Relaxed surfaces of Zn4Ge8Ir8K3Na (P4mm)

Miller indices refer to the conventional cell with roughly a = 4.1 Å, c = 29.1 Å. A slab's termination, or an adsorbate's site, needn't be the most stable one. Unless it was free, the lattice is the bulk crystal's, which may come from another functional.

A (001) slab (8 Ge, 8 Ir, 3 K, 1 Na and 4 Zn atoms), relaxed in r2SCAN+rVV10 with the first 16 atoms held:
24
Lattice="4.1067 0 0 0 4.1067 0 0 0 40.5185" pbc="T T F"
Ge 2.053 2.053 12.177
Zn 0 0 12.488
Zn 2.053 2.053 14.606
Ge 0 0 14.921
Ir 2.053 0 16.311
Ir 0 2.053 16.311
Ge 2.053 2.053 17.717
K 0 0 19.227
Na 2.053 2.053 21.881
Ge 0 0 22.768
Ir 2.053 0 24.203
Ir 0 2.053 24.203
Ge 2.053 2.053 25.606
Zn 0 0 25.907
Zn 2.053 2.053 28.035
Ge 0 0 28.338
K 2.053 2.053 7.821
Ge 0 0 9.383
Ir 2.053 0 10.788
Ir 0 2.053 10.788
Ir 2.053 0 29.728
Ir 0 2.053 29.728
Ge 2.053 2.053 31.135
K 0 0 32.695

A (101) slab (24 Ge, 24 Ir, 9 K, 3 Na and 12 Zn atoms), relaxed in r2SCAN+rVV10 with the first 30 atoms held:
72
Lattice="4.1067 0 0 0 29.269 0 0 0 28.7753" pbc="T T F"
Ir 2.053 12.105 12.042
Ge 2.053 27.065 12.088
Zn 0 13.788 12.281
Zn 2.053 0.201 12.429
Ge 0 16.198 12.622
Ir 0 1.879 12.667
Ir 2.053 17.574 12.817
Ge 2.053 3.264 12.863
K 0 20.461 13.226
K 2.053 8.839 13.653
Ge 0 23.967 13.723
Ir 2.053 25.388 13.925
Ir 0 11.816 14.075
Zn 0 27.075 14.164
Ge 2.053 13.193 14.27
Ge 0 0.213 14.505
Zn 2.053 15.598 14.611
Ir 2.053 1.591 14.7
Ir 0 17.286 14.85
Ge 2.053 18.678 15.048
K 0 4.57 15.122
Na 2.053 22.8 15.632
Ge 0 10.144 15.912
Ir 0 25.1 15.958
Ir 2.053 11.528 16.108
Ge 2.053 26.489 16.154
Zn 0 13.212 16.347
Zn 2.053 28.894 16.495
Ir 0 1.303 16.733
Ge 0 15.622 16.688
Ge 0 11.879 7.46
Zn 0 14.552 7.884
Ir 2.053 12.933 8.072
Ge 0 17.016 8.274
K 0 20.652 8.394
Ir 2.053 18.058 8.87
K 2.053 9.787 9.2
Ge 0 24.915 9.411
Zn 0 27.686 9.824
Ir 2.053 26.014 9.947
Ir 0 12.473 10.009
Ge 0 0.925 10.174
K 0 4.472 10.21
Ge 2.053 13.818 10.282
Zn 2.053 16.177 10.55
Ir 2.053 2.022 10.729
Ir 0 17.862 10.798
Ge 2.053 19.277 10.973
Na 2.053 23.423 11.368
Ge 0 10.734 11.783
Ir 0 25.679 11.92
Ir 2.053 16.984 16.876
Ge 2.053 2.678 16.988
K 0 19.744 17.623
Ge 0 23.396 17.814
Ir 0 11.375 18.043
Ir 2.053 24.824 17.973
Zn 0 26.513 18.216
Ge 0 28.869 18.503
K 2.053 8.918 18.556
Ge 2.053 12.451 18.615
Ir 2.053 0.947 18.765
Ir 0 16.59 18.85
Zn 2.053 14.937 18.999
Ge 2.053 17.663 19.408
K 0 3.647 19.56
Ir 0 24.635 19.907
Ge 2.053 25.711 20.485
Ir 0 0.512 20.704
Na 2.053 22.687 20.664
Zn 2.053 28.168 20.878
Ge 2.053 1.565 21.313

A (114) slab (32 Ge, 32 Ir, 12 K, 4 Na and 16 Zn atoms), relaxed in r2SCAN+rVV10 with the first 36 atoms held:
96
Lattice="5.8077 0 0 0 31.2206 0 0 0 27.5976" pbc="T T F"
Zn 0 26.818 11.619
Ge 2.904 27.099 11.731
Ir 1.452 8.107 11.94
Ir 4.356 8.107 11.94
Zn 0 12.192 12.014
Na 2.904 20.025 12.024
Ge 2.904 12.484 12.131
K 2.904 4.775 12.169
Ge 0 20.848 12.355
Ge 0 6.269 12.768
Ge 0 29.689 12.769
Ge 0 15.08 13.171
Ge 2.904 23.482 13.41
K 2.904 31.183 13.369
Zn 0 23.762 13.522
Ir 1.452 27.85 13.597
Ir 4.356 27.85 13.597
K 2.904 16.481 13.733
Ge 2.904 8.857 13.805
Zn 0 9.145 13.921
Ir 1.452 13.234 13.995
Ir 4.356 13.234 13.995
Ir 1.452 21.64 14.236
Ir 4.356 21.64 14.236
Zn 2.904 25.738 14.314
Ge 0 26.018 14.427
Ir 1.452 7.026 14.636
Ir 4.356 7.026 14.636
Zn 2.904 11.112 14.709
Na 0 18.944 14.72
Ge 0 11.404 14.826
K 0 3.695 14.865
Ge 2.904 19.768 15.05
Ge 2.904 5.189 15.463
Ge 2.904 28.608 15.465
Ge 2.904 13.999 15.866
K 2.904 18.324 7.368
Ge 0 16.782 7.583
Ge 2.904 10.847 8.157
K 0 28.286 8.247
Zn 2.904 13.289 8.321
Zn 0 11.294 8.623
Ir 1.555 15.388 8.712
Ir 4.253 15.388 8.712
K 0 6.44 8.834
Na 0 21.617 9.108
Ir 1.464 9.342 9.312
Ir 4.344 9.342 9.312
Ge 0 13.634 9.376
Ge 2.904 22.026 9.671
Ge 2.904 30.377 9.902
Ge 2.904 7.466 10.017
Ge 2.904 16.2 10.556
K 0 17.63 10.851
Ge 0 24.493 10.855
Ir 1.432 28.904 10.999
Ir 4.376 28.904 10.999
Zn 2.904 24.808 11.065
Ge 0 9.941 11.159
Zn 2.904 10.267 11.225
Ir 1.441 14.292 11.312
Ir 4.366 14.292 11.312
Ir 1.469 22.688 11.498
Ir 4.339 22.688 11.498
Ge 0 22.303 16.132
K 0 29.982 16.173
Zn 2.904 22.606 16.255
Ir 1.441 26.763 16.3
Ir 4.367 26.763 16.3
Ge 0 7.779 16.551
Ir 1.476 12.088 16.622
Ir 4.331 12.088 16.622
Ir 1.45 20.484 16.901
Ir 4.358 20.484 16.901
Zn 0 24.558 16.959
Ge 2.904 24.904 17.046
Ir 1.492 5.998 17.248
Ir 4.316 5.998 17.248
Zn 0 10.121 17.292
Na 2.904 17.683 17.409
Zn 2.904 8.077 17.566
K 0 14.82 17.666
Ge 2.904 10.552 17.758
Ge 0 18.583 17.764
Ge 0 4.512 18.325
Ge 0 27.355 18.255
Ge 2.904 21.283 18.808
Ir 1.424 25.451 18.892
Ir 4.384 25.451 18.892
Ir 1.522 19.433 19.411
Ir 4.286 19.433 19.411
K 2.904 28.291 19.514
Zn 2.904 23.581 19.679
Zn 0 21.382 19.787
Ge 0 23.849 19.945
K 2.904 5.312 20.116

A (100) slab (24 Ge, 24 Ir, 9 K, 3 Na and 12 Zn atoms), relaxed in r2SCAN+rVV10 with the first 24 atoms held:
72
Lattice="4.1067 0 0 0 28.9794 0 0 0 25.8267" pbc="T T F"
Zn 2.053 1.076 11.887
Ir 0 2.771 11.887
Ge 2.053 4.169 11.887
K 2.053 9.8 11.887
Ir 0 12.807 11.887
Ge 2.053 14.198 11.887
Zn 2.053 16.627 11.887
Ir 0 18.331 11.887
Ge 2.053 19.738 11.887
Na 2.053 23.901 11.887
Ir 0 26.224 11.887
Ge 2.053 27.626 11.887
Ge 0 1.379 13.94
Ir 2.053 2.771 13.94
K 0 5.779 13.94
Ge 0 11.41 13.94
Ir 2.053 12.807 13.94
Zn 0 14.508 13.94
Ge 0 16.942 13.94
Ir 2.053 18.331 13.94
K 0 21.248 13.94
Ge 0 24.788 13.94
Ir 2.053 26.224 13.94
Zn 0 27.927 13.94
Na 2.053 24.527 6.921
K 2.053 10.728 6.954
Ge 2.053 3.752 7.43
Zn 2.053 1.031 7.469
Ge 2.053 14.136 7.474
Zn 2.053 16.626 7.451
Ge 2.053 19.358 7.451
Ge 2.053 27.514 7.497
Ir 0 2.615 7.86
Ir 0 13.012 7.904
Ir 0 18.215 7.864
Ir 0 26.362 7.91
K 0 5.53 9.507
K 0 21.168 9.493
Ir 2.053 2.738 9.846
Ge 0 11.448 9.784
Ir 2.053 12.854 9.839
Ge 0 24.818 9.795
Ir 2.053 26.249 9.848
Ge 0 1.359 9.885
Zn 0 14.564 9.881
Ge 0 16.94 9.876
Ir 2.053 18.321 9.85
Zn 0 27.962 9.862
Zn 2.053 0.984 15.925
Ge 2.053 14.233 15.932
Ir 0 2.696 15.998
Ir 0 12.853 15.983
Zn 2.053 16.611 15.979
Ir 0 18.319 15.983
Ge 2.053 19.744 16.014
Ir 0 26.2 15.96
Ge 2.053 27.585 15.981
Ge 2.053 4.096 16.066
Na 2.053 23.875 16.177
K 2.053 10.073 16.339
Ir 2.053 2.497 17.927
Ir 2.053 18.224 17.917
Ir 2.053 26.221 17.948
Ir 2.053 13.004 17.97
Ge 0 1.358 18.338
Ge 0 17.099 18.349
Ge 0 25.055 18.323
Zn 0 27.833 18.339
Ge 0 11.866 18.402
Zn 0 14.594 18.37
K 0 20.736 18.746
K 0 4.768 18.903

A (102) slab (24 Ge, 24 Ir, 9 K, 3 Na and 12 Zn atoms), relaxed in r2SCAN+rVV10 with the first 35 atoms held:
72
Lattice="4.1067 0 0 0 30.1209 0 0 0 29.829" pbc="T T F"
Ge 2.053 18.43 12.026
Ir 2.053 11.202 12.112
Zn 0 26.869 12.284
Zn 0 12.839 12.576
Ge 0 29.208 12.947
Ge 0 15.18 13.24
Na 2.053 22.435 13.162
Ir 2.053 0.426 13.326
K 2.053 7.749 13.268
Ir 2.053 16.517 13.618
Ir 0 24.67 13.795
K 0 3.321 14.147
Ir 0 10.642 14.088
Ge 2.053 26.019 14.177
K 0 19.323 14.414
Ge 2.053 11.98 14.467
Zn 2.053 28.357 14.84
Zn 2.053 14.317 15.129
Ir 0 29.987 15.302
Ge 0 22.729 15.379
Ir 0 15.957 15.594
Ge 2.053 1.212 15.683
Ge 0 8.738 15.682
Ir 2.053 24.11 15.771
Ge 2.053 17.31 15.977
Ir 2.053 10.082 16.063
Zn 0 25.749 16.235
Zn 0 11.719 16.527
Ge 0 28.088 16.898
Na 2.053 21.316 17.113
K 2.053 6.629 17.219
Ge 0 14.06 17.191
Ir 2.053 29.427 17.278
Ir 2.053 15.397 17.569
Ir 0 23.55 17.746
Ge 0 11.606 7.54
Na 2.053 24.834 8.206
Ir 2.053 12.563 8.29
Zn 0 14.194 8.316
K 2.053 9.307 8.974
Ge 0 16.583 9.035
Ir 2.053 17.537 9.765
K 0 20.195 9.864
Ir 0 25.899 9.977
Ge 2.053 27.152 9.979
Ir 0 11.837 10.151
Ge 2.053 13.136 10.6
Zn 2.053 29.588 10.651
Zn 2.053 15.44 11.174
Ir 0 0.941 11.432
Ge 2.053 2.17 11.438
Ge 0 23.897 11.37
Ge 0 9.875 11.673
Ir 0 17.063 11.651
Ir 2.053 25.247 11.835
Ir 0 9.6 17.945
Ge 2.053 24.855 18.119
K 0 2.046 18.189
Ge 2.053 10.615 18.629
Zn 2.053 27.155 18.692
K 0 18.057 18.889
Ir 0 28.754 19.246
Zn 2.053 13.024 19.392
Ir 0 14.675 19.465
Ge 0 21.75 19.623
Ir 2.053 22.978 19.622
Ge 2.053 30.065 19.711
Ge 2.053 15.641 20.18
Zn 0 24.412 20.457
Ir 2.053 28.012 21.047
Ge 0 26.811 21.148
K 0 29.904 22.604

A (102) slab (40 Ge, 40 Ir, 15 K, 5 Na and 20 Zn atoms), relaxed in r2SCAN+rVV10 with the first 35 atoms held:
120
Lattice="4.1067 0 0 0 30.1209 0 0 0 37.7311" pbc="T T F"
Ge 2.053 17.31 15.977
Ir 2.053 10.082 16.063
Zn 0 25.749 16.235
Zn 0 11.719 16.527
Ge 0 28.088 16.898
Na 2.053 21.316 17.113
K 2.053 6.629 17.219
Ge 0 14.06 17.191
Ir 2.053 29.427 17.278
Ir 2.053 15.397 17.569
Ir 0 23.55 17.746
Ir 0 9.523 18.039
K 0 2.201 18.098
Ge 2.053 24.899 18.128
Ge 2.053 10.86 18.418
K 0 18.203 18.365
Zn 2.053 27.237 18.791
Zn 2.053 13.197 19.08
Ge 0 21.609 19.33
Ir 0 28.867 19.253
Ir 0 14.837 19.545
Ge 2.053 0.092 19.634
Ge 0 7.618 19.633
Ir 2.053 22.99 19.722
Ge 2.053 16.19 19.928
Ir 2.053 8.963 20.014
Zn 0 24.629 20.186
Zn 0 10.599 20.478
Ge 0 26.968 20.849
Ge 0 12.94 21.142
Na 2.053 20.196 21.064
K 2.053 5.51 21.17
Ir 2.053 28.307 21.229
Ir 2.053 14.277 21.521
Ir 0 22.43 21.697
Ge 0 11.726 7.544
Ir 2.053 12.671 8.309
Zn 0 14.299 8.347
Na 2.053 24.719 8.316
K 2.053 9.414 8.923
Ge 0 16.695 9.042
Ir 2.053 17.636 9.786
K 0 20.266 9.821
Ir 0 25.901 10.012
Ge 2.053 27.123 9.951
Ir 0 11.924 10.163
Ge 2.053 13.216 10.626
Zn 2.053 29.524 10.601
Zn 2.053 15.53 11.166
Ge 2.053 2.025 11.296
Ir 0 0.813 11.409
Ge 0 23.882 11.361
Ge 0 9.945 11.639
Ir 0 17.152 11.671
Ir 2.053 25.228 11.845
Ge 2.053 18.527 12.047
Ir 2.053 11.252 12.122
Zn 0 26.871 12.344
Zn 0 12.901 12.603
Na 2.053 22.393 13.028
Ge 0 29.16 13.011
K 2.053 7.853 13.176
Ge 0 15.258 13.234
Ir 2.053 0.376 13.34
Ir 2.053 16.577 13.635
K 0 3.197 13.767
Ir 0 24.617 13.803
Ir 0 10.656 14.074
Ge 2.053 25.968 14.179
K 0 19.356 14.409
Ge 2.053 11.987 14.476
Zn 2.053 28.331 14.836
Zn 2.053 14.34 15.107
Ir 0 29.988 15.332
Ge 0 22.706 15.38
Ir 0 15.967 15.605
Ge 2.053 1.229 15.654
Ge 0 8.746 15.666
Ir 2.053 24.074 15.777
Ir 0 8.392 21.973
K 0 1.054 22.128
Ge 2.053 23.756 22.088
Ge 2.053 9.731 22.361
K 0 17.042 22.371
Zn 2.053 26.094 22.732
Zn 2.053 12.075 23.037
Ge 0 20.407 23.221
Ir 0 27.724 23.212
Ir 0 13.745 23.485
Ge 0 6.49 23.591
Ir 2.053 21.786 23.601
Ge 2.053 29.048 23.629
Ir 2.053 7.863 23.947
Ge 2.053 15.065 23.965
Zn 0 23.421 24.166
Zn 0 9.5 24.412
Ge 0 25.79 24.762
Ge 0 11.806 25.003
Na 2.053 18.915 25.091
Ir 2.053 27.103 25.189
Ir 2.053 13.113 25.457
Ir 0 21.178 25.546
Ir 0 7.423 25.841
K 2.053 4.88 25.969
Ge 2.053 22.493 25.962
K 0 29.832 26.182
Ge 2.053 8.383 26.561
Zn 2.053 24.796 26.554
K 0 15.77 26.886
Ir 0 26.393 27.133
Zn 2.053 10.76 27.273
Ir 0 12.387 27.31
Ge 0 19.399 27.485
Ir 2.053 20.625 27.455
Ge 2.053 27.687 27.642
Ge 2.053 13.338 28.063
Zn 0 22.031 28.307
Ir 2.053 25.609 28.923
Ge 0 24.416 29.024
K 0 27.458 30.53

A (113) slab (32 Ge, 32 Ir, 12 K, 4 Na and 16 Zn atoms), relaxed in r2SCAN+rVV10 with the first 36 atoms held:
96
Lattice="5.8077 0 0 2.9039 30.2605 0 0 0 26.5752" pbc="T T F"
Zn 2.904 28.783 11.355
Ge 5.808 29.073 11.442
Ge 5.808 9.255 11.549
K 2.904 19.512 11.6
Ir 4.356 24.696 11.642
Ir 7.26 24.696 11.642
Ge 5.808 1.485 12.245
Ir 4.356 16.301 12.151
Ir 7.26 16.301 12.151
Ge 2.904 11.925 12.352
Zn 5.808 12.222 12.441
Na 5.808 22.053 12.364
Ge 2.904 22.903 12.62
K 2.904 3.027 12.709
Zn 2.904 14.251 13.051
Ge 5.808 14.552 13.142
Ir 4.356 29.988 13.233
Ir 7.26 29.988 13.233
Ir 1.452 10.175 13.342
Ir 4.356 10.175 13.342
Ge 5.808 25.621 13.437
Zn 2.904 25.909 13.523
K 5.808 6.878 13.867
Ge 2.904 17.23 13.946
Zn 5.808 27.947 14.136
Ge 2.904 28.237 14.223
Ge 2.904 8.419 14.33
K 5.808 18.676 14.381
Ir 4.356 23.86 14.423
Ir 7.26 23.86 14.423
Ir 4.356 15.465 14.932
Ir 7.26 15.465 14.932
Ge 2.904 0.649 15.026
Ge 5.808 11.089 15.133
Na 2.904 21.217 15.145
Zn 2.904 11.386 15.222
Ge 5.808 27.211 7.758
K 5.808 8.86 7.903
K 5.808 20.172 7.858
Zn 2.904 27.477 7.886
Ir 1.414 11.792 7.985
Ir 4.394 11.792 7.985
Ge 2.904 18.697 8.407
Ge 2.904 10.068 8.737
Zn 5.808 29.471 8.682
Ge 2.904 29.864 8.731
Ir 4.36 25.691 8.926
Ir 7.255 25.691 8.926
K 5.808 3.521 9.254
Zn 2.904 13.325 9.293
Na 2.904 23.075 9.325
Ge 2.904 2.152 9.386
Ir 4.485 17.298 9.494
Ir 7.13 17.298 9.494
Ge 5.808 12.799 9.635
Ge 5.808 23.867 9.74
Zn 5.808 15.16 10.161
Ge 2.904 15.575 10.242
Ir 1.453 0.554 10.402
Ir 4.355 0.554 10.402
Ir 1.459 11.006 10.591
Ir 4.348 11.006 10.591
Ge 2.904 26.473 10.701
Zn 5.808 26.775 10.756
K 2.904 7.736 11.074
Ge 5.808 18.235 11.285
Ge 5.808 21.969 15.359
K 5.808 2.157 15.506
Zn 5.808 13.383 15.815
Ge 2.904 13.693 15.86
Ir 4.352 29.145 15.987
Ir 7.264 29.145 15.987
Ir 1.451 9.349 16.174
Ir 4.357 9.349 16.174
Ge 2.904 24.64 16.326
Zn 5.808 24.921 16.517
Ge 5.808 16.278 16.804
Ge 5.808 27.336 16.95
Ir 4.368 22.852 17.084
Ir 7.248 22.852 17.084
Ge 5.808 7.747 17.185
Zn 2.904 26.916 17.176
K 2.904 6.375 17.304
Ir 1.452 14.476 17.634
Ir 4.356 14.476 17.634
Ge 2.904 10.293 17.848
Ge 2.904 30.084 17.844
Zn 5.808 10.705 17.887
K 2.904 17.668 17.914
Ge 2.904 21.387 18.237
Ir 4.394 28.358 18.599
Ir 7.222 28.358 18.599
K 2.904 1.023 18.673
Zn 2.904 12.689 18.678
Ge 5.808 12.969 18.811
Na 5.808 23.158 19.528

A (112) slab (32 Ge, 32 Ir, 12 K, 4 Na and 16 Zn atoms), relaxed in r2SCAN+rVV10 with the first 35 atoms held:
96
Lattice="5.8077 0 0 0 29.5557 0 0 0 26.6116" pbc="T T F"
K 2.904 8.468 11.734
Na 0 22.864 11.657
Ir 1.452 1.29 11.776
Ir 4.356 1.29 11.776
Ge 2.904 23.734 11.832
Ir 1.452 17.118 11.986
Ir 4.356 17.118 11.986
Ge 0 10.046 12.05
Ge 0 26.517 12.389
Zn 2.904 26.812 12.448
Ge 2.904 12.78 12.598
Zn 0 13.084 12.659
Zn 0 28.899 12.867
Ge 2.904 29.196 12.926
Zn 2.904 15.161 13.075
Ge 0 15.47 13.137
Ge 0 2.376 13.474
Ir 1.452 24.857 13.537
Ir 4.356 24.857 13.537
Ir 1.452 11.131 13.748
Ir 4.356 11.131 13.748
Ge 2.904 18.211 13.686
K 2.904 3.955 13.791
K 0 19.692 13.983
Na 2.904 22.294 14.505
Ir 1.452 0.72 14.623
Ir 4.356 0.72 14.623
K 0 7.897 14.581
Ge 0 23.164 14.679
Ir 1.452 16.547 14.834
Ir 4.356 16.547 14.834
Ge 2.904 9.475 14.897
Ge 2.904 25.946 15.237
Zn 0 26.241 15.296
Ge 0 12.209 15.445
K 2.904 29.064 6.751
K 0 20.591 7.355
Ge 0 2.828 7.558
Ge 2.904 19.169 8.038
Ir 1.483 25.903 7.997
Ir 4.325 25.903 7.997
Ir 1.413 12.235 8.271
Ir 4.395 12.235 8.271
K 0 9.297 8.352
Na 2.904 23.403 8.647
Ge 0 24.258 8.934
Ir 1.578 1.817 8.995
Ir 4.23 1.817 8.995
Ge 2.904 10.586 9.18
Ir 1.324 17.879 9.255
Ir 4.484 17.879 9.255
Zn 0 27.451 9.33
Zn 2.904 13.906 9.389
Ge 2.904 27.041 9.551
Ge 0 13.397 9.818
Ge 0 0.243 10.006
Zn 0 15.804 10.107
Ge 2.904 16.226 10.148
Zn 2.904 29.403 10.07
K 0 4.45 10.575
Ge 2.904 3.027 10.656
Ir 1.438 25.396 10.727
Ir 4.37 25.396 10.727
Ir 1.459 11.696 10.933
Ir 4.349 11.696 10.933
Ge 0 18.971 10.954
K 2.904 20.333 11.091
Zn 2.904 12.514 15.481
Zn 2.904 28.297 15.691
Ge 0 28.595 15.721
Zn 0 14.558 15.896
Ge 2.904 14.869 15.924
Ge 2.904 1.687 16.417
Ir 1.455 24.276 16.431
Ir 4.353 24.276 16.431
Ir 1.453 10.579 16.645
Ir 4.355 10.579 16.645
Ge 0 17.542 16.622
K 0 2.978 17.214
Ir 1.456 29.521 17.42
Ir 4.352 29.521 17.42
Ge 2.904 22.7 17.541
Ir 1.447 15.808 17.616
Ir 4.361 15.808 17.616
K 2.904 18.842 17.599
Ge 0 9.07 17.782
Na 0 22.066 17.839
Ge 0 25.444 17.975
Zn 2.904 25.773 18.013
K 2.904 7.822 18.246
Ge 2.904 11.683 18.219
Zn 0 12.08 18.226
Zn 0 27.873 18.661
Ge 2.904 28.115 18.719
Zn 2.904 14.138 18.831
Ge 0 14.42 18.935

A (113) slab (32 Ge, 32 Ir, 12 K, 4 Na and 16 Zn atoms), relaxed in r2SCAN+rVV10 with the first 40 atoms held:
96
Lattice="5.8077 0 0 2.9039 30.2605 0 0 0 28.7553" pbc="T T F"
K 5.808 6.878 12.076
Ge 2.904 17.23 12.156
Zn 5.808 27.947 12.345
Ge 2.904 28.237 12.432
Ge 2.904 8.419 12.539
K 5.808 18.676 12.59
Ir 4.356 23.86 12.633
Ir 7.26 23.86 12.633
Ir 4.356 15.465 13.141
Ir 7.26 15.465 13.141
Ge 2.904 0.649 13.236
Ge 5.808 11.089 13.342
Zn 2.904 11.386 13.431
Na 2.904 21.217 13.354
Ge 5.808 22.067 13.61
K 5.808 2.191 13.699
Zn 5.808 13.415 14.041
Ge 2.904 13.717 14.132
Ir 4.356 29.152 14.224
Ir 7.26 29.152 14.224
Ir 1.452 9.339 14.332
Ir 4.356 9.339 14.332
Ge 2.904 24.785 14.427
Zn 5.808 25.073 14.513
K 2.904 6.042 14.857
Ge 5.808 16.394 14.937
Zn 2.904 27.111 15.126
Ge 5.808 27.401 15.213
Ge 5.808 7.583 15.32
K 2.904 17.84 15.371
Ir 4.356 23.024 15.413
Ir 7.26 23.024 15.413
Ir 1.452 14.629 15.922
Ir 4.356 14.629 15.922
Ge 2.904 30.073 16.017
Ge 2.904 10.253 16.123
Na 5.808 20.381 16.135
Zn 5.808 10.55 16.212
Ge 2.904 21.231 16.391
K 2.904 1.355 16.48
Ge 5.808 12.7 7.67
Zn 2.904 12.959 7.793
K 2.904 8.235 8.64
Zn 5.808 14.95 8.61
Ge 2.904 15.342 8.65
Ir 1.443 11.19 8.847
Ir 4.365 11.19 8.847
K 2.904 19.361 9.238
Ge 5.808 17.886 9.328
Ge 5.808 9.364 9.662
K 2.904 2.458 9.976
Ge 5.808 1.011 10.329
Ir 4.355 16.279 10.326
Ir 7.26 16.279 10.326
Na 5.808 22.705 10.265
Ge 2.904 11.922 10.636
Zn 5.808 12.249 10.689
Ge 2.904 22.985 10.896
Zn 2.904 14.232 11.288
Ge 5.808 14.535 11.398
Ir 4.446 29.938 11.512
Ir 7.169 29.938 11.512
Ir 1.436 10.146 11.552
Ir 4.372 10.146 11.552
Ge 5.808 25.595 11.818
Zn 2.904 25.894 11.943
Ge 5.808 12.878 16.927
Zn 2.904 12.489 17.02
Ir 4.37 28.33 17.002
Ir 7.245 28.33 17.002
Ir 1.369 8.554 17.051
Ir 4.439 8.554 17.051
Ge 5.808 23.863 17.239
Zn 2.904 24.182 17.329
Ge 2.904 15.6 17.768
Zn 5.808 26.186 17.862
Ge 2.904 26.546 17.914
Ir 4.355 22.126 18.17
Ir 7.261 22.126 18.17
Ge 2.904 7.246 18.261
Ir 1.458 13.842 18.57
Ir 4.349 13.842 18.57
Ge 5.808 29.112 18.888
Na 2.904 19.391 18.957
K 5.808 16.673 19.181
Ge 5.808 20.324 19.206
K 5.808 10.608 19.509
Ir 4.386 27.269 19.697
Ir 7.23 27.269 19.697
Ge 2.904 23.109 19.991
K 2.904 30.149 20.127
Zn 2.904 25.479 20.648
Ir 4.289 21.329 20.77
Ir 7.327 21.329 20.77
Ge 5.808 25.771 20.896
Zn 5.808 23.303 20.973
